Relaxed point defects in Ac8As8O25 (Pm)

Each is one defect in a periodic cell, named by the atoms that it adds and removes. Nearby atoms may have rearranged, and its site needn't be the most stable one. Unless it was free, the lattice is the bulk crystal's, which may come from another functional.

One O vacancy (Ac32As32O99), relaxed in r2SCAN:
163
Lattice="9.1247 -5.4304 -0.0297 18.2495 0 -0.0595 -1.6303 0 25.1744" pbc="T T T"
O 6.193 0 0.676
As 4.435 0 0.811
O 15.362 0 0.763
O 1.755 0 1.022
As 0.063 0 1.149
As 13.702 0 1.073
As 9.231 0 1.208
O 10.9 0 1.388
Ac 15.683 -2.784 1.6
Ac 6.559 -2.647 1.629
Ac 11.218 -2.723 1.726
Ac 20.343 -2.707 1.697
O 13.396 -4.102 1.973
O 22.533 -4.079 2.042
O 17.918 -1.359 2.031
O 4.272 -1.328 2.003
O 8.794 -4.071 2.061
O 17.848 -4.07 2.064
O 8.724 -1.36 2.094
O 13.408 -1.352 2.072
O 6.557 -4.039 4.033
O 11.111 -4.035 4.019
O 15.657 -4.04 4.006
O 6.532 -1.39 4.036
O 15.682 -1.391 4.003
O 20.236 -1.395 3.989
O 20.232 -4.033 4.05
O 11.107 -1.397 4.08
Ac 4.231 0 4.316
Ac 13.33 0 4.433
Ac 17.87 0 4.409
Ac 8.767 0 4.472
As 6.367 -2.721 5.192
As 10.94 -2.738 5.216
As 15.492 -2.709 5.162
As 20.065 -2.692 5.186
O 4.609 -2.751 5.387
O 9.181 -2.732 5.411
O 13.734 -2.68 5.357
O 18.306 -2.698 5.381
O 3.442 0 6.937
O 7.991 0 6.946
O 12.557 0 6.943
O 17.118 0 6.92
As 1.69 0 7.139
As 6.225 0 7.123
As 10.799 0 7.132
As 15.358 0 7.11
Ac 8.382 -2.72 8.018
Ac 12.948 -2.724 7.995
Ac 17.507 -2.71 7.988
Ac 22.073 -2.706 7.965
O 24.314 -4.106 8.232
O 19.76 -1.321 8.242
O 10.635 -4.11 8.271
O 15.185 -4.108 8.252
O 19.75 -4.105 8.252
O 6.061 -1.322 8.282
O 10.625 -1.326 8.282
O 15.189 -1.324 8.262
O 22.065 -4.036 10.234
O 17.504 -1.392 10.25
O 8.379 -4.038 10.28
O 12.942 -4.038 10.264
O 17.501 -4.037 10.251
O 3.818 -1.392 10.294
O 8.376 -1.393 10.28
O 12.94 -1.394 10.263
Ac 1.496 0 10.612
Ac 6.056 0 10.599
Ac 10.619 0 10.591
Ac 15.177 0 10.576
As 12.762 -2.716 11.435
As 17.324 -2.714 11.422
As 21.887 -2.715 11.405
As 8.2 -2.716 11.451
O 6.445 -2.719 11.619
O 11.007 -2.716 11.604
O 15.569 -2.712 11.589
O 20.132 -2.714 11.574
O 9.83 0 13.148
O 14.391 0 13.134
O 0.704 0 13.179
O 5.268 0 13.16
As 8.075 0 13.34
As 12.635 0 13.325
As 17.199 0 13.313
As 3.512 0 13.356
Ac 5.657 -2.715 14.245
Ac 10.221 -2.719 14.231
Ac 14.782 -2.715 14.216
Ac 19.345 -2.712 14.202
O 7.901 -4.108 14.502
O 12.466 -4.108 14.485
O 17.027 -4.107 14.469
O 21.586 -4.107 14.453
O 3.341 -1.323 14.515
O 7.902 -1.323 14.499
O 12.462 -1.324 14.482
O 17.025 -1.323 14.472
O 23.894 -4.037 16.448
O 10.221 -4.045 16.494
O 14.777 -4.038 16.477
O 19.343 -4.033 16.465
O 5.653 -1.392 16.506
O 10.219 -1.398 16.495
O 14.769 -1.393 16.478
O 19.346 -1.386 16.464
Ac 3.331 0 16.83
Ac 7.89 0 16.808
Ac 12.452 0 16.795
Ac 17.013 0 16.783
As 14.59 -2.717 17.648
As 19.158 -2.707 17.633
As 5.465 -2.713 17.678
As 10.033 -2.723 17.663
O 3.712 -2.703 17.845
O 8.277 -2.728 17.806
O 12.836 -2.727 17.815
O 17.401 -2.702 17.776
O 11.673 0 19.345
O 16.212 0 19.343
O 2.545 0 19.412
O 7.101 0 19.367
As 9.924 0 19.53
As 14.454 0 19.541
As 0.794 0 19.631
As 5.349 0 19.582
Ac 7.485 -2.729 20.434
Ac 16.61 -2.701 20.404
Ac 21.188 -2.68 20.442
Ac 12.063 -2.751 20.472
O 14.304 -4.111 20.716
O 18.871 -4.109 20.664
O 23.406 -4.113 20.678
O 5.18 -1.32 20.745
O 9.747 -1.322 20.694
O 14.281 -1.318 20.708
O 18.889 -1.313 20.748
O 9.765 -4.118 20.777
O 7.473 -4.009 22.635
O 16.631 -3.983 22.604
O 7.507 -1.448 22.634
O 16.598 -1.421 22.606
O 21.133 -3.961 22.651
O 12.009 -1.469 22.68
O 12.073 -4.073 22.815
O 2.948 -1.358 22.844
Ac 9.653 0 22.936
Ac 14.275 0 23
Ac 0.554 0 23.099
Ac 5.246 0 23.085
As 16.473 -2.699 23.842
As 7.349 -2.731 23.871
As 11.899 -2.717 23.938
As 21.024 -2.714 23.908
O 14.725 -2.747 24.124
O 10.159 -2.848 24.245
O 5.6 -2.683 24.153
O 19.284 -2.582 24.215
O 16.107 0 24.734
O 7.222 0 24.785
O 11.247 0 24.837
